Relaxed structures from a DFT study of the reaction SiH2Cl* + H* → SiH2* + HCl(g) (elimination from an adsorbed fragment; the group's Cl leaves with the other site's H, and its Si atom bonds to that site) at the two atoms of one dimer (Si-SiH2Cl and Si-H) on otherwise H-covered Si(001)-2×1

They can include metastable forms and reference structures, such as a clean host or a free molecule. Learned potentials proposed many of the starting structures, and made any amorphous part.

A slab (ClH49Si113), relaxed in r2SCAN+rVV10 with the first 64 atoms held:
163
Lattice="15.3748 0 0 0 15.3748 0 0 0 25" pbc="T T F"
H 1.922 0.789 6
H 5.766 0.789 6
H 9.609 0.789 6
H 13.453 0.789 6
H 1.922 3.055 6
H 5.766 3.055 6
H 9.609 3.055 6
H 13.453 3.055 6
H 1.922 4.633 6
H 5.766 4.633 6
H 9.609 4.633 6
H 13.453 4.633 6
H 1.922 6.899 6
H 5.766 6.899 6
H 9.609 6.899 6
H 13.453 6.899 6
H 1.922 8.476 6
H 5.766 8.476 6
H 9.609 8.476 6
H 13.453 8.476 6
H 1.922 10.742 6
H 5.766 10.742 6
H 9.609 10.742 6
H 13.453 10.742 6
H 1.922 12.32 6
H 5.766 12.32 6
H 9.609 12.32 6
H 13.453 12.32 6
H 1.922 14.586 6
H 5.766 14.586 6
H 9.609 14.586 6
H 13.453 14.586 6
Si 1.922 1.922 6.968
Si 5.766 1.922 6.968
Si 9.609 1.922 6.968
Si 13.453 1.922 6.968
Si 1.922 5.766 6.968
Si 5.766 5.766 6.968
Si 9.609 5.766 6.968
Si 13.453 5.766 6.968
Si 1.922 9.609 6.968
Si 5.766 9.609 6.968
Si 9.609 9.609 6.968
Si 13.453 9.609 6.968
Si 1.922 13.453 6.968
Si 5.766 13.453 6.968
Si 9.609 13.453 6.968
Si 13.453 13.453 6.968
Si 0 1.922 8.327
Si 3.844 1.922 8.327
Si 7.687 1.922 8.327
Si 11.531 1.922 8.327
Si 0 5.766 8.327
Si 3.844 5.766 8.327
Si 7.687 5.766 8.327
Si 11.531 5.766 8.327
Si 0 9.609 8.327
Si 3.844 9.609 8.327
Si 7.687 9.609 8.327
Si 11.531 9.609 8.327
Si 0 13.453 8.327
Si 3.844 13.453 8.327
Si 7.687 13.453 8.327
Si 11.531 13.453 8.327
Si 3.876 0 9.684
Si 7.655 0 9.684
Si 11.564 0 9.685
Si 15.341 0 9.685
Si 3.876 3.843 9.684
Si 7.655 3.843 9.683
Si 11.566 3.843 9.683
Si 15.341 3.844 9.685
Si 3.876 7.687 9.683
Si 7.654 7.687 9.683
Si 11.565 7.687 9.683
Si 15.342 7.687 9.685
Si 3.876 11.531 9.684
Si 7.655 11.531 9.683
Si 11.566 11.532 9.683
Si 15.341 11.531 9.685
Si 1.922 0 10.959
Si 9.609 0 10.96
Si 1.922 3.844 10.959
Si 9.611 3.841 10.955
Si 1.922 7.687 10.959
Si 9.61 7.687 10.955
Si 1.922 11.531 10.959
Si 9.611 11.534 10.955
Si 5.765 0 11.126
Si 13.452 0 11.127
Si 5.765 3.842 11.125
Si 13.452 3.844 11.128
Si 5.765 7.687 11.124
Si 13.453 7.687 11.127
Si 5.765 11.532 11.125
Si 13.453 11.53 11.128
Si 1.921 1.922 12.275
Si 9.609 1.922 12.275
Si 1.922 5.766 12.275
Si 9.613 5.763 12.267
Si 1.922 9.609 12.275
Si 9.613 9.612 12.267
Si 1.922 13.453 12.275
Si 9.609 13.453 12.275
Si 5.765 1.922 12.528
Si 13.452 1.922 12.529
Si 5.763 5.765 12.524
Si 13.451 5.767 12.531
Si 5.763 9.61 12.524
Si 13.451 9.608 12.531
Si 5.765 13.453 12.528
Si 13.452 13.453 12.529
Si 0.109 1.922 13.769
Si 3.734 1.922 13.768
Si 7.796 1.923 13.769
Si 11.421 1.923 13.77
Si 0.109 5.765 13.77
Si 3.735 5.765 13.769
Si 7.799 5.762 13.753
Si 11.416 5.766 13.769
Si 0.11 9.609 13.77
Si 3.735 9.61 13.769
Si 7.799 9.612 13.752
Si 11.417 9.609 13.769
Si 0.109 13.453 13.769
Si 3.734 13.453 13.768
Si 7.796 13.452 13.769
Si 11.421 13.452 13.77
Si 0.718 0 14.988
Si 3.126 0 14.988
Si 8.404 0 14.988
Si 10.812 0 14.989
Si 0.718 3.843 14.989
Si 3.127 3.843 14.989
Si 8.403 3.847 14.987
Si 10.811 3.844 14.99
Si 0.719 7.687 14.989
Si 3.128 7.687 14.988
Si 8.395 7.687 14.978
Si 10.807 7.687 14.993
Si 0.718 11.531 14.989
Si 3.127 11.531 14.989
Si 8.402 11.528 14.987
Si 10.811 11.53 14.99
H 0.182 0 16.381
H 3.662 0 16.381
H 7.868 -0.001 16.381
H 11.347 0 16.382
H 0.183 3.843 16.382
H 3.664 3.845 16.382
H 11.345 3.847 16.384
H 7.865 3.853 16.38
H 0.185 7.687 16.384
H 3.665 7.688 16.382
H 11.34 7.688 16.385
H 0.183 11.531 16.382
H 3.664 11.531 16.382
H 7.865 11.521 16.38
H 11.345 11.528 16.384
Si 7.387 7.689 17.095
H 6.544 6.482 17.283
H 6.536 8.893 17.274
Cl 8.802 7.701 18.598

A slab (H48Si113), relaxed in r2SCAN+rVV10 with the first 64 atoms held:
161
Lattice="15.3748 0 0 0 15.3748 0 0 0 25" pbc="T T F"
H 1.922 0.789 6
H 5.766 0.789 6
H 9.609 0.789 6
H 13.453 0.789 6
H 1.922 3.055 6
H 5.766 3.055 6
H 9.609 3.055 6
H 13.453 3.055 6
H 1.922 4.633 6
H 5.766 4.633 6
H 9.609 4.633 6
H 13.453 4.633 6
H 1.922 6.899 6
H 5.766 6.899 6
H 9.609 6.899 6
H 13.453 6.899 6
H 1.922 8.476 6
H 5.766 8.476 6
H 9.609 8.476 6
H 13.453 8.476 6
H 1.922 10.742 6
H 5.766 10.742 6
H 9.609 10.742 6
H 13.453 10.742 6
H 1.922 12.32 6
H 5.766 12.32 6
H 9.609 12.32 6
H 13.453 12.32 6
H 1.922 14.586 6
H 5.766 14.586 6
H 9.609 14.586 6
H 13.453 14.586 6
Si 1.922 1.922 6.968
Si 5.766 1.922 6.968
Si 9.609 1.922 6.968
Si 13.453 1.922 6.968
Si 1.922 5.766 6.968
Si 5.766 5.766 6.968
Si 9.609 5.766 6.968
Si 13.453 5.766 6.968
Si 1.922 9.609 6.968
Si 5.766 9.609 6.968
Si 9.609 9.609 6.968
Si 13.453 9.609 6.968
Si 1.922 13.453 6.968
Si 5.766 13.453 6.968
Si 9.609 13.453 6.968
Si 13.453 13.453 6.968
Si 0 1.922 8.327
Si 3.844 1.922 8.327
Si 7.687 1.922 8.327
Si 11.531 1.922 8.327
Si 0 5.766 8.327
Si 3.844 5.766 8.327
Si 7.687 5.766 8.327
Si 11.531 5.766 8.327
Si 0 9.609 8.327
Si 3.844 9.609 8.327
Si 7.687 9.609 8.327
Si 11.531 9.609 8.327
Si 0 13.453 8.327
Si 3.844 13.453 8.327
Si 7.687 13.453 8.327
Si 11.531 13.453 8.327
Si 3.877 0 9.684
Si 7.655 0 9.684
Si 11.563 0 9.684
Si 15.342 0 9.684
Si 3.876 3.843 9.683
Si 7.652 3.842 9.679
Si 11.567 3.842 9.68
Si 15.343 3.843 9.683
Si 3.879 7.687 9.687
Si 7.661 7.687 9.691
Si 11.558 7.687 9.691
Si 15.339 7.687 9.687
Si 3.875 11.532 9.683
Si 7.652 11.533 9.679
Si 11.567 11.533 9.68
Si 15.343 11.532 9.683
Si 9.609 3.837 10.944
Si 9.609 11.537 10.944
Si 1.922 0 10.958
Si 9.609 0 10.959
Si 1.922 3.844 10.958
Si 1.922 7.687 10.959
Si 9.609 7.687 10.981
Si 1.922 11.531 10.959
Si 5.766 0 11.126
Si 13.453 0 11.126
Si 5.765 3.842 11.122
Si 13.454 3.842 11.123
Si 5.77 7.687 11.132
Si 13.448 7.687 11.132
Si 5.765 11.533 11.123
Si 13.454 11.533 11.123
Si 1.922 1.922 12.274
Si 9.609 1.924 12.27
Si 9.609 5.745 12.275
Si 1.922 5.765 12.275
Si 1.922 9.609 12.275
Si 9.609 9.629 12.276
Si 1.922 13.453 12.274
Si 9.609 13.451 12.27
Si 5.765 1.922 12.527
Si 13.454 1.922 12.527
Si 5.764 5.759 12.529
Si 13.455 5.759 12.529
Si 5.763 9.616 12.529
Si 13.455 9.616 12.529
Si 5.765 13.453 12.527
Si 13.453 13.453 12.527
Si 0.109 1.922 13.768
Si 3.734 1.922 13.768
Si 7.798 1.919 13.765
Si 11.421 1.919 13.764
Si 7.797 5.728 13.767
Si 11.421 5.728 13.767
Si 0.11 5.764 13.77
Si 3.734 5.764 13.769
Si 0.11 9.61 13.77
Si 3.734 9.61 13.769
Si 7.797 9.647 13.767
Si 11.421 9.647 13.767
Si 0.109 13.453 13.768
Si 3.734 13.453 13.768
Si 7.798 13.456 13.764
Si 11.421 13.455 13.764
Si 8.388 7.687 14.899
Si 10.831 7.687 14.9
Si 0.718 0 14.987
Si 3.126 0 14.987
Si 8.405 0 14.983
Si 10.813 0 14.983
Si 0.718 3.843 14.989
Si 3.126 3.843 14.989
Si 8.406 3.824 15.007
Si 10.813 3.824 15.006
Si 0.718 7.687 14.988
Si 3.127 7.687 14.988
Si 0.718 11.532 14.989
Si 3.126 11.532 14.989
Si 8.405 11.551 15.006
Si 10.812 11.551 15.007
H 0.183 0 16.381
H 3.661 0.001 16.381
H 7.869 -0.001 16.376
H 11.35 0 16.376
H 0.182 3.842 16.382
H 3.662 3.842 16.382
H 7.864 3.822 16.398
H 11.356 3.822 16.397
H 0.184 7.686 16.382
H 3.661 7.687 16.382
H 0.182 11.533 16.383
H 3.663 11.533 16.382
H 7.863 11.553 16.397
H 11.355 11.553 16.397
Si 9.609 7.687 16.871
H 9.609 6.454 17.699
H 9.608 8.92 17.698
